Relaxed surfaces of Hf3Zr9O4 (R32)

Miller indices refer to the conventional cell with roughly a = 5.6 Å, c = 31.1 Å. A slab's termination, or an adsorbate's site, needn't be the most stable one. Unless it was free, the lattice is the bulk crystal's, which may come from another functional.

A (0001) slab (3 Hf, 4 O and 9 Zr atoms), relaxed in RPBE with the first 11 atoms held:
16
Lattice="5.6788 0 0 -2.8394 4.918 0 0 0 24.1274" pbc="T T F"
Zr -0.952 1.662 6.342
Zr 1.877 3.262 6.342
Zr -0.924 4.912 6.342
O 0 3.279 7.619
Zr 0.899 1.639 8.876
Zr -1.869 3.32 8.876
Zr 0.97 4.877 8.876
O 0 0 10.197
Zr 1.875 0.034 11.502
Zr 4.712 1.607 11.502
Zr 1.931 3.277 11.502
O 2.839 1.639 12.779
Hf 3.853 0.042 14.045
Hf 0.95 1.56 14.045
Hf 3.716 3.315 14.045
O 0 0 15.044

A (0001) slab with CO added as an adsorbate (1 C, 3 Hf, 5 O and 9 Zr atoms), relaxed in RPBE with the first 9 atoms held:
18
Lattice="5.6788 0 0 -2.8394 4.918 0 0 0 24.1274" pbc="T T F"
O 0 0 6.568
Hf 3.853 0.037 7.566
Hf 0.945 1.563 7.566
Hf 3.72 3.318 7.566
O 2.839 1.639 8.787
Zr 1.875 0.034 10.126
Zr 4.712 1.607 10.126
Zr 1.931 3.277 10.126
O 0 0 11.43
Zr -1.881 3.294 12.749
Zr 0.962 4.907 12.739
Zr 0.843 1.629 12.822
O -0.046 3.291 14.073
Zr 1.981 0.077 15.316
Zr 1.883 3.384 15.311
Zr -0.886 1.814 15.702
C -1.9 3.441 16.578
O -2.577 4.664 16.713

A (0001) slab with CO added as an adsorbate (1 C, 3 Hf, 5 O and 9 Zr atoms), relaxed in RPBE with the first 9 atoms held:
18
Lattice="5.6788 0 0 -2.8394 4.918 0 0 0 24.1274" pbc="T T F"
O 0 0 6.568
Hf 3.853 0.037 7.566
Hf 0.945 1.563 7.566
Hf 3.72 3.318 7.566
O 2.839 1.639 8.787
Zr 1.875 0.034 10.126
Zr 4.712 1.607 10.126
Zr 1.931 3.277 10.126
O 0 0 11.43
Zr 0.919 1.629 12.762
Zr -1.832 3.343 12.802
Zr 0.97 4.891 12.79
O 0.019 3.292 14.064
Zr -0.862 1.588 15.325
Zr 1.955 3.19 15.303
Zr -0.8 4.914 15.654
C 2.959 1.633 16.595
O 3.636 2.845 16.779

A (0001) slab (3 Hf, 4 O and 9 Zr atoms), relaxed in RPBE with the first 9 atoms held:
16
Lattice="5.6788 0 0 -2.8394 4.918 0 0 0 24.1274" pbc="T T F"
O 0 0 6.568
Hf 3.853 0.037 7.566
Hf 0.945 1.563 7.566
Hf 3.72 3.318 7.566
O 2.839 1.639 8.787
Zr 1.875 0.034 10.126
Zr 4.712 1.607 10.126
Zr 1.931 3.277 10.126
O 0 0 11.43
Zr 0.898 1.628 12.794
Zr -1.879 3.325 12.794
Zr 0.98 4.881 12.794
O 0 3.279 14.04
Zr -0.956 1.665 15.319
Zr 1.876 3.256 15.318
Zr -0.92 4.913 15.318
